Relaxed surfaces of Sc2Sn3Ga (Amm2)

Miller indices refer to the conventional cell with roughly a = 4.1 Å, b = 4.2 Å, c = 15.4 Å. A slab's termination, or an adsorbate's site, needn't be the most stable one. Unless it was free, the lattice is the bulk crystal's, which may come from another functional.

A (001) slab (2 Ga, 4 Sc and 6 Sn atoms), relaxed in r2SCAN with the first 4 atoms held:
12
Lattice="4.1544 0 0 0 4.2666 0 0 0 27.5425" pbc="T T F"
Sn 2.077 2.133 12.02
Sc 0 0 12.573
Sn 2.077 0 14.992
Sn 0 2.133 14.969
Sn 0 0 7.224
Sn 2.077 2.133 7.734
Sc 2.077 0 9.857
Ga 0 2.133 10.098
Sc 2.077 2.133 17.288
Ga 0 0 17.749
Sn 2.077 0 19.742
Sc 0 2.133 19.802

A (113) slab (5 Ga, 10 Sc and 15 Sn atoms), relaxed in r2SCAN with the first 6 atoms held:
30
Lattice="5.9551 0 0 1.3697 8.7449 0 0 0 25.4772" pbc="T T F"
Sn 4.665 3.425 12.569
Sc 0.238 0.735 12.702
Sn 3.136 6.741 12.806
Sn 6.114 6.721 12.795
Ga 3.216 1.083 12.909
Sc 1.687 3.901 12.851
Sn 4.465 6.363 7.277
Sn 1.907 1.431 7.444
Sn 4.791 0.76 7.483
Sc 5.844 3.694 7.798
Ga 2.904 4.153 7.843
Sc 1.486 6.765 7.827
Sn 3.026 8.294 10.035
Sn 1.54 4.905 10.098
Sc 3.197 2.229 10.172
Sn 6.002 8.251 10.206
Sc 4.515 5.393 10.32
Ga 6.117 2.496 10.36
Sn 1.8 2.01 15.133
Sc 4.725 8.035 15.161
Sc 4.782 2.45 15.431
Sn 3.293 5.21 15.441
Ga 1.685 8.42 15.415
Sn 6.241 5.208 15.464
Sc 1.817 6.607 17.673
Sn 4.92 0.465 17.776
Sc 1.957 0.8 17.755
Sn 2.992 3.61 18.038
Ga 4.634 7.015 18.061
Sn 5.786 4.473 18.415

A (015) slab (5 Ga, 10 Sc and 15 Sn atoms), relaxed in r2SCAN with the first 10 atoms held:
30
Lattice="4.1544 0 0 0 13.0505 0 0 0 26.2377" pbc="T T F"
Sn 0 6.51 11.365
Sn 2.077 11.697 11.413
Ga 0 3.194 12.367
Sn 2.077 8.241 12.613
Sc 0 0.071 13.094
Sc 2.077 5.17 13.266
Sn 0 9.998 13.823
Sn 2.077 2.134 13.871
Ga 0 6.681 14.825
Sn 2.077 11.728 15.071
Ga 0 9.661 7.56
Sn 2.077 1.113 7.847
Sn 0 3.163 8.422
Sc 2.077 11.319 8.366
Sc 0 6.212 8.451
Sn 2.077 8.282 8.553
Ga 0 12.856 9.835
Sn 2.077 4.655 10.149
Sc 0 9.608 10.635
Sc 2.077 1.74 10.837
Sc 0 3.501 15.485
Sc 2.077 8.639 15.724
Sn 0 0.537 16.337
Sn 2.077 5.554 16.416
Ga 0 10.104 17.341
Sc 0 7.187 17.941
Sn 2.077 2.098 17.962
Sc 2.077 12.005 17.986
Sn 0 4.239 18.504
Sn 2.077 9.163 18.917

A (115) slab (5 Ga, 10 Sc and 15 Sn atoms), relaxed in r2SCAN with the first 11 atoms held:
30
Lattice="5.9551 0 0 -1.6872 10.5788 0 0 0 24.8507" pbc="T T F"
Sn 4.665 0.738 10.665
Sc 1.687 1.131 11.054
Sn 0.159 3.881 11.681
Sn 3.136 3.897 11.698
Sc 1.608 6.581 12.259
Ga 4.585 6.868 12.543
Sn 0.079 9.223 12.78
Sc 3.057 9.616 13.169
Sn 0.238 1.803 13.813
Sn 3.216 1.787 13.797
Sc 4.665 4.487 14.375
Sn -0.685 8.798 7.007
Sn 2.548 8.098 7.719
Sc 3.017 0.157 8.188
Ga 0.093 0.538 8.276
Sn 1.666 2.811 8.351
Sc 4.628 3.118 9.035
Sn 2.878 5.636 9.168
Sn -0.085 6.066 9.612
Sc 4.471 8.671 10.197
Ga 1.527 8.95 10.429
Ga 1.686 4.915 14.659
Sn 3.164 7.283 14.979
Sc 0.179 7.449 15.174
Sn 1.208 10.206 15.925
Sc 1.81 2.609 16.324
Sn 5.743 0.337 16.477
Ga 4.648 2.871 16.936
Sc 3.317 5.333 17.106
Sn 0.32 5.107 17.204
